Relaxed structures: AgMg(110) on ZrC(110) (rock salt structure)

The metal film is strained to fit the substrate, and the learned potential PET-MAD placed it. DFT then relaxed the substrate's upper half and the film's two nearest planes, with the rest of the film rigid.

The interface (12 Ag, 15 C, 12 Mg and 15 Zr atoms), relaxed in r2SCAN+rVV10:
54
Lattice="3.3255 4.703 0 -6.651 4.703 0 0 0 27.0608" pbc="T T F"
Zr -1.66 2.353 5.546
C -4.989 4.703 5.5
C -1.664 4.703 5.5
C 1.662 4.703 5.5
Zr -4.986 7.056 5.546
Zr -1.66 7.056 5.546
C -3.324 2.353 7.003
C 0.001 2.353 7.003
C -3.324 7.056 7.003
Zr 0.001 0.001 7.051
Zr -3.324 4.704 7.051
Zr 0.001 4.704 7.051
Zr -1.663 2.352 8.739
Zr 1.663 2.351 8.739
C -4.988 4.703 8.739
C -1.663 4.703 8.739
C 1.663 4.703 8.739
Zr -1.663 7.054 8.739
Zr -0.002 0.005 10.404
C -0.003 2.347 10.447
C -3.33 2.357 10.444
Zr -3.328 4.7 10.404
Zr -0.003 4.698 10.406
C -3.329 7.049 10.447
Zr -1.678 2.352 11.947
Zr -1.673 7.046 11.926
Zr -4.978 7.058 11.947
C -5.008 4.702 12.05
C -1.594 4.71 12.027
C 1.668 4.688 12.081
Mg 0.03 4.628 13.629
Mg -6.615 4.741 13.567
Ag -3.234 4.683 13.551
Ag -1.502 2.211 14.834
Ag -4.162 7.016 14.784
Mg -1.112 7.365 14.902
Ag -4.73 4.751 16.726
Ag 0.611 2.883 16.795
Mg -2.041 3.939 16.823
Mg 2.487 5.059 16.775
Ag -0.084 6.006 16.94
Mg -2.956 6.922 17.112
Ag -1.401 2.165 19.206
Mg 0.262 4.517 19.206
Ag -2.51 5.3 19.206
Mg -5.281 6.084 19.206
Mg -0.847 7.652 19.206
Ag -3.618 8.436 19.206
Ag 0.816 2.949 21.53
Mg -1.955 3.733 21.53
Ag -4.727 4.517 21.53
Mg 2.479 5.3 21.53
Ag -0.293 6.084 21.53
Mg -3.064 6.868 21.53

The strained film alone (12 Ag and 12 Mg atoms), relaxed in r2SCAN+rVV10:
24
Lattice="3.3255 4.703 0 -6.651 4.703 0 0 0 27.0608" pbc="T T F"
Mg 0.222 4.497 14.531
Mg -5.303 6.064 14.533
Mg -0.875 7.628 14.51
Ag -1.442 2.142 14.691
Ag -2.526 5.312 14.729
Ag -3.637 8.398 14.69
Ag 0.793 2.918 16.899
Mg -1.963 3.713 16.929
Ag -4.729 4.517 16.874
Mg 2.46 5.277 16.911
Ag -0.311 6.084 16.886
Mg -3.071 6.868 16.939
Ag -1.401 2.165 19.206
Mg 0.262 4.517 19.206
Ag -2.51 5.3 19.206
Mg -5.281 6.084 19.206
Mg -0.847 7.652 19.206
Ag -3.618 8.436 19.206
Ag 0.816 2.949 21.53
Mg -1.955 3.733 21.53
Ag -4.727 4.517 21.53
Mg 2.479 5.3 21.53
Ag -0.293 6.084 21.53
Mg -3.064 6.868 21.53

The substrate's slab alone (15 C and 15 Zr atoms), relaxed in r2SCAN+rVV10:
30
Lattice="3.3255 4.703 0 -6.651 4.703 0 0 0 27.0608" pbc="T T F"
Zr -1.66 2.353 5.546
C -4.989 4.703 5.5
C -1.664 4.703 5.5
C 1.662 4.703 5.5
Zr -4.986 7.056 5.546
Zr -1.66 7.056 5.546
C -3.324 2.353 7.003
C 0.001 2.353 7.003
C -3.324 7.056 7.003
Zr 0.001 0.001 7.051
Zr -3.324 4.704 7.051
Zr 0.001 4.704 7.051
Zr -1.663 2.352 8.739
Zr 1.663 2.351 8.739
C -4.988 4.703 8.739
C -1.663 4.703 8.739
C 1.663 4.703 8.739
Zr -1.663 7.054 8.739
Zr 0.001 0.001 10.425
Zr -3.325 4.704 10.425
Zr 0.001 4.704 10.425
C -3.324 2.353 10.473
C 0.002 2.353 10.473
C -3.324 7.056 10.473
Zr -1.66 2.352 11.93
Zr -4.985 7.055 11.93
Zr -1.66 7.055 11.93
C -4.989 4.704 11.975
C -1.664 4.704 11.975
C 1.662 4.704 11.975

The strained film alone (12 Ag and 12 Mg atoms), relaxed in r2SCAN+rVV10:
24
Lattice="3.3255 4.703 0 -6.651 4.703 0 0 0 27.0608" pbc="T T F"
Mg -4.056 3.069 14.145
Mg 0.378 4.637 14.145
Mg -5.165 6.205 14.145
Ag -1.284 2.287 14.367
Ag -2.393 5.423 14.367
Ag -3.501 8.558 14.367
Ag 0.932 3.071 16.482
Ag -4.611 4.639 16.482
Ag -0.177 6.206 16.482
Mg -0.732 0.718 16.583
Mg -1.84 3.853 16.583
Mg -2.949 6.989 16.583
Ag -1.287 2.285 18.848
Mg -4.058 3.069 18.848
Mg 0.376 4.637 18.848
Ag -2.395 5.421 18.848
Mg -5.167 6.205 18.848
Ag -3.504 8.556 18.848
Mg -0.732 0.718 21.172
Ag 0.93 3.069 21.172
Mg -1.841 3.853 21.172
Ag -4.612 4.637 21.172
Ag -0.178 6.205 21.172
Mg -2.949 6.988 21.172
